Relaxed structures from a DFT study of Sc(CH3CH(CH2)CH3)I2 adsorbed on Al/Sc-terminated Al3Sc(111)

They can include metastable forms and reference structures, such as a clean host or a free molecule. Learned potentials proposed many of the starting structures, and made any amorphous part.

A slab (Al48C4H9I2Sc17), relaxed in rev-vdW-DF2 with the first 32 atoms held:
80
Lattice="11.5808 0 0 -5.7904 10.0292 0 0 0 27.5" pbc="T T F"
Sc 0 0 6
Al 2.895 0 6
Sc 5.79 0 6
Al 8.686 0 6
Al -1.448 2.507 6
Al 1.448 2.507 6
Al 4.343 2.507 6
Al 7.238 2.507 6
Sc -2.895 5.015 6
Al 0 5.015 6
Sc 2.895 5.015 6
Al 5.79 5.015 6
Al -4.343 7.522 6
Al -1.448 7.522 6
Al 1.448 7.522 6
Al 4.343 7.522 6
Al 1.448 0.836 8.364
Al 4.343 0.836 8.364
Al 7.238 0.836 8.364
Al 10.133 0.836 8.364
Sc 0 3.343 8.364
Al 2.895 3.343 8.364
Sc 5.79 3.343 8.364
Al 8.686 3.343 8.364
Al -1.448 5.85 8.364
Al 1.448 5.85 8.364
Al 4.343 5.85 8.364
Al 7.238 5.85 8.364
Sc -2.895 8.358 8.364
Al 0 8.358 8.364
Sc 2.895 8.358 8.364
Al 5.79 8.358 8.364
Sc 2.889 1.671 10.714
Sc 8.695 1.662 10.675
Al 7.243 4.182 10.742
Sc -0.007 6.687 10.713
Sc 5.78 6.707 10.686
Al 0 1.724 10.772
Al 5.787 1.679 10.754
Al -1.44 4.186 10.824
Al 1.415 4.18 10.822
Al 4.334 4.18 10.75
Al -2.89 6.702 10.824
Al 2.874 6.711 10.803
Al -4.309 9.179 10.763
Al -1.463 9.172 10.807
Al 1.449 9.174 10.794
Al 4.304 9.179 10.761
Al 7.275 2.484 12.988
Al 5.785 5.026 12.96
Sc -0.001 0.014 13.053
Al 4.366 2.54 13.072
Al -1.413 2.51 13.197
Al 1.411 2.513 13.23
Al 1.45 7.542 13.245
Al -4.342 7.58 13.19
Al 4.328 7.592 13.176
Al -2.926 9.993 13.195
Al 2.923 9.993 13.168
Sc 5.79 0.049 13.276
Al -0.027 5.002 13.285
Sc 2.94 5.008 13.29
Al -1.467 7.519 13.28
Sc 8.588 4.97 13.368
Sc 6.132 3.53 15.331
H -2.67 5.267 15.6
C 7.893 4.862 15.822
H 7.271 5.758 16.031
H 9.002 2.321 16.128
I 5.852 0.74 16.164
I 3.768 4.968 16.174
H -1.471 3.493 16.875
C 9.14 2.984 16.998
C 8.024 4.024 17.104
H 7.07 3.437 17.3
H 9.188 2.356 17.899
H -2.471 5.466 18.304
C 8.172 4.893 18.36
H 7.341 5.608 18.448
H 8.198 4.277 19.273

A slab (Al48C4H9I2Sc17), relaxed in rev-vdW-DF2 with the first 32 atoms held:
80
Lattice="11.5808 0 0 -5.7904 10.0292 0 0 0 27.5" pbc="T T F"
Sc 0 0 6
Al 2.895 0 6
Sc 5.79 0 6
Al 8.686 0 6
Al -1.448 2.507 6
Al 1.448 2.507 6
Al 4.343 2.507 6
Al 7.238 2.507 6
Sc -2.895 5.015 6
Al 0 5.015 6
Sc 2.895 5.015 6
Al 5.79 5.015 6
Al -4.343 7.522 6
Al -1.448 7.522 6
Al 1.448 7.522 6
Al 4.343 7.522 6
Al 1.448 0.836 8.364
Al 4.343 0.836 8.364
Al 7.238 0.836 8.364
Al 10.133 0.836 8.364
Sc 0 3.343 8.364
Al 2.895 3.343 8.364
Sc 5.79 3.343 8.364
Al 8.686 3.343 8.364
Al -1.448 5.85 8.364
Al 1.448 5.85 8.364
Al 4.343 5.85 8.364
Al 7.238 5.85 8.364
Sc -2.895 8.358 8.364
Al 0 8.358 8.364
Sc 2.895 8.358 8.364
Al 5.79 8.358 8.364
Sc 2.893 1.676 10.697
Sc 8.682 1.663 10.685
Sc -0.006 6.691 10.683
Sc 5.789 6.691 10.691
Al -0.019 1.666 10.767
Al 5.806 1.666 10.766
Al -1.418 4.161 10.756
Al 1.435 4.194 10.777
Al 4.345 4.198 10.777
Al 7.197 4.158 10.762
Al -2.9 6.729 10.762
Al -4.345 9.186 10.796
Al -1.455 9.185 10.796
Al 1.459 9.178 10.827
Al 4.32 9.175 10.84
Al 2.893 6.699 10.853
Al 1.292 2.576 12.987
Al 4.5 2.583 12.991
Sc 8.678 5.021 13.041
Al -2.903 9.923 13.097
Al 7.279 2.539 13.198
Al 10.099 2.557 13.178
Al -0.056 5.018 13.183
Al 5.813 5.022 13.208
Al -4.328 7.512 13.206
Al -1.466 7.49 13.198
Al 1.46 7.512 13.248
Al 2.886 9.991 13.234
Sc 0.039 0.034 13.306
Sc 5.746 0.027 13.296
Al 4.325 7.504 13.287
Sc 2.889 4.886 13.35
Sc 2.912 1.979 15.23
H 2.792 5.251 15.582
C 2.632 4.163 15.781
H 1.543 4.065 15.977
H 5.386 3.86 16.114
I 5.185 0.38 16.156
I 0.569 0.592 16.189
H 4.908 5.384 16.893
C 4.867 4.287 16.987
C 3.409 3.832 17.064
H 3.441 2.71 17.234
H 5.425 3.994 17.889
C 2.712 4.366 18.323
H 2.678 5.466 18.288
H 1.68 3.996 18.392
H 3.25 4.067 19.236

A slab (Al48C4H9I2Sc17), relaxed in rev-vdW-DF2 with the first 32 atoms held:
80
Lattice="11.5808 0 0 -5.7904 10.0292 0 0 0 27.5" pbc="T T F"
Sc 0 0 6
Al 2.895 0 6
Sc 5.79 0 6
Al 8.686 0 6
Al -1.448 2.507 6
Al 1.448 2.507 6
Al 4.343 2.507 6
Al 7.238 2.507 6
Sc -2.895 5.015 6
Al 0 5.015 6
Sc 2.895 5.015 6
Al 5.79 5.015 6
Al -4.343 7.522 6
Al -1.448 7.522 6
Al 1.448 7.522 6
Al 4.343 7.522 6
Al 1.448 0.836 8.364
Al 4.343 0.836 8.364
Al 7.238 0.836 8.364
Al 10.133 0.836 8.364
Sc 0 3.343 8.364
Al 2.895 3.343 8.364
Sc 5.79 3.343 8.364
Al 8.686 3.343 8.364
Al -1.448 5.85 8.364
Al 1.448 5.85 8.364
Al 4.343 5.85 8.364
Al 7.238 5.85 8.364
Sc -2.895 8.358 8.364
Al 0 8.358 8.364
Sc 2.895 8.358 8.364
Al 5.79 8.358 8.364
Sc 2.888 1.673 10.709
Sc 8.674 1.697 10.684
Sc -0.005 6.689 10.707
Sc 5.802 6.674 10.678
Al 0.001 1.68 10.84
Al 5.772 1.699 10.801
Al -1.405 4.16 10.774
Al 1.433 4.163 10.798
Al 4.348 4.159 10.793
Al 7.206 4.166 10.763
Al -2.894 6.744 10.78
Al 2.897 6.699 10.754
Al -4.344 9.2 10.834
Al -1.475 9.194 10.804
Al 1.451 9.199 10.755
Al 4.361 9.208 10.757
Al 8.693 0.041 12.98
Al 4.388 7.509 12.985
Sc -2.889 5.024 13.061
Al 1.472 7.546 13.058
Al -1.44 2.558 13.22
Al 1.434 2.558 13.204
Al 7.229 2.571 13.183
Al -0.021 4.992 13.207
Al 5.827 4.977 13.17
Al -4.302 7.517 13.213
Al -1.478 7.521 13.222
Al -2.872 9.992 13.194
Al 4.343 2.523 13.261
Sc 2.908 5.073 13.266
Sc 0.053 10.019 13.277
Sc 5.71 9.989 13.558
H 1.052 0.612 15.215
Sc 3.153 8.51 15.306
C 5.015 9.586 15.937
C 0.522 0.315 16.19
I 3.136 5.77 16.192
I 0.788 9.899 16.188
H 9.968 0.109 16.436
H -0.456 2.264 16.355
H -4.047 8.541 16.389
H 5.088 8.58 16.426
C 0.293 1.659 16.888
H 1.226 2.242 16.937
C -4.215 9.496 16.911
H -3.252 10.027 16.964
H -0.065 1.489 17.916
H -4.55 9.277 17.936

A slab (Al48C4H9I2Sc17), relaxed in rev-vdW-DF2 with the first 32 atoms held:
80
Lattice="11.5808 0 0 -5.7904 10.0292 0 0 0 27.5" pbc="T T F"
Sc 0 0 6
Al 2.895 0 6
Sc 5.79 0 6
Al 8.686 0 6
Al -1.448 2.507 6
Al 1.448 2.507 6
Al 4.343 2.507 6
Al 7.238 2.507 6
Sc -2.895 5.015 6
Al 0 5.015 6
Sc 2.895 5.015 6
Al 5.79 5.015 6
Al -4.343 7.522 6
Al -1.448 7.522 6
Al 1.448 7.522 6
Al 4.343 7.522 6
Al 1.448 0.836 8.364
Al 4.343 0.836 8.364
Al 7.238 0.836 8.364
Al 10.133 0.836 8.364
Sc 0 3.343 8.364
Al 2.895 3.343 8.364
Sc 5.79 3.343 8.364
Al 8.686 3.343 8.364
Al -1.448 5.85 8.364
Al 1.448 5.85 8.364
Al 4.343 5.85 8.364
Al 7.238 5.85 8.364
Sc -2.895 8.358 8.364
Al 0 8.358 8.364
Sc 2.895 8.358 8.364
Al 5.79 8.358 8.364
Sc 2.891 1.673 10.7
Sc 8.685 1.676 10.683
Sc -0.005 6.683 10.683
Sc 5.776 6.693 10.691
Al -0.01 1.686 10.796
Al 5.804 1.665 10.783
Al -1.418 4.162 10.758
Al 1.43 4.18 10.798
Al 4.338 4.201 10.765
Al 7.195 4.16 10.759
Al -2.901 6.733 10.761
Al 2.883 6.716 10.84
Al -4.366 9.185 10.762
Al -1.434 9.184 10.784
Al 4.309 9.188 10.838
Al 1.446 9.194 10.853
Al 4.473 2.611 12.982
Sc -2.892 5.013 13.038
Al -2.925 9.857 12.98
Al 1.34 2.571 13.106
Al -1.467 2.542 13.197
Al 7.273 2.548 13.185
Al -0.037 5.014 13.203
Al 5.831 5.02 13.188
Al -1.464 7.47 13.188
Al 7.249 7.483 13.192
Sc 0.041 0.021 13.289
Sc 2.901 4.965 13.295
Al 1.441 7.546 13.257
Al 4.308 7.542 13.257
Al 2.869 10.022 13.252
Sc 5.668 0.071 13.438
Sc 3.119 1.521 15.215
H -0.509 9.328 15.502
H 6.067 0.925 15.565
C 5.101 0.384 15.706
I 0.727 0.211 16.172
I 3.2 4.236 16.177
C 4.64 0.523 17.161
H 3.678 1.13 17.246
H -2.224 8.645 17.155
H 5.856 2.291 17.577
C -1.503 9.195 17.778
H -0.591 8.585 17.867
C 5.639 1.306 18.018
H 6.582 0.745 18.09
H -1.941 9.316 18.78
H 5.249 1.465 19.035

A slab (Al48C4H9I2Sc17), relaxed in rev-vdW-DF2 with the first 32 atoms held:
80
Lattice="11.5808 0 0 -5.7904 10.0292 0 0 0 27.5" pbc="T T F"
Sc 0 0 6
Al 2.895 0 6
Sc 5.79 0 6
Al 8.686 0 6
Al -1.448 2.507 6
Al 1.448 2.507 6
Al 4.343 2.507 6
Al 7.238 2.507 6
Sc -2.895 5.015 6
Al 0 5.015 6
Sc 2.895 5.015 6
Al 5.79 5.015 6
Al -4.343 7.522 6
Al -1.448 7.522 6
Al 1.448 7.522 6
Al 4.343 7.522 6
Al 1.448 0.836 8.364
Al 4.343 0.836 8.364
Al 7.238 0.836 8.364
Al 10.133 0.836 8.364
Sc 0 3.343 8.364
Al 2.895 3.343 8.364
Sc 5.79 3.343 8.364
Al 8.686 3.343 8.364
Al -1.448 5.85 8.364
Al 1.448 5.85 8.364
Al 4.343 5.85 8.364
Al 7.238 5.85 8.364
Sc -2.895 8.358 8.364
Al 0 8.358 8.364
Sc 2.895 8.358 8.364
Al 5.79 8.358 8.364
Sc 2.887 1.672 10.715
Sc 8.684 1.673 10.711
Sc -0.005 6.69 10.7
Sc 5.784 6.696 10.707
Al -0.003 1.722 10.769
Al 5.787 1.702 10.784
Al -1.435 4.182 10.799
Al 1.423 4.178 10.804
Al 4.332 4.169 10.752
Al 7.239 4.17 10.751
Al -2.889 6.707 10.791
Al 2.881 6.71 10.787
Al -4.313 9.186 10.76
Al -1.472 9.177 10.783
Al 1.458 9.182 10.774
Al 4.305 9.185 10.76
Al 5.79 4.976 12.969
Sc 0.001 0.02 13.052
Al -1.407 2.522 13.197
Al 1.411 2.518 13.218
Al 4.335 2.477 13.166
Al 7.238 2.47 13.167
Al -0.007 5.006 13.241
Sc 2.939 5.01 13.249
Al -1.46 7.526 13.226
Al 1.464 7.536 13.189
Al -4.336 7.599 13.176
Al 4.335 7.604 13.177
Al -2.904 9.999 13.228
Sc 0.002 10.027 13.159
Al 2.906 9.995 13.199
Sc 8.638 5.002 13.259
H 0.823 9.952 15.314
Sc 5.777 3.612 15.519
H -0.837 9.587 15.979
I 3.514 5.295 16.126
I 8.147 5.096 16.168
C 0.235 9.668 16.221
H 8.255 1.27 16.512
H 0.601 8.672 16.516
H 4.491 1.851 16.858
C 5.592 2.005 16.946
C 6.3 0.703 17.284
C 7.809 0.905 17.454
H 2.52 9.993 17.729
H 5.723 2.741 17.782
H 5.907 0.3 18.241
H 8.028 1.649 18.236
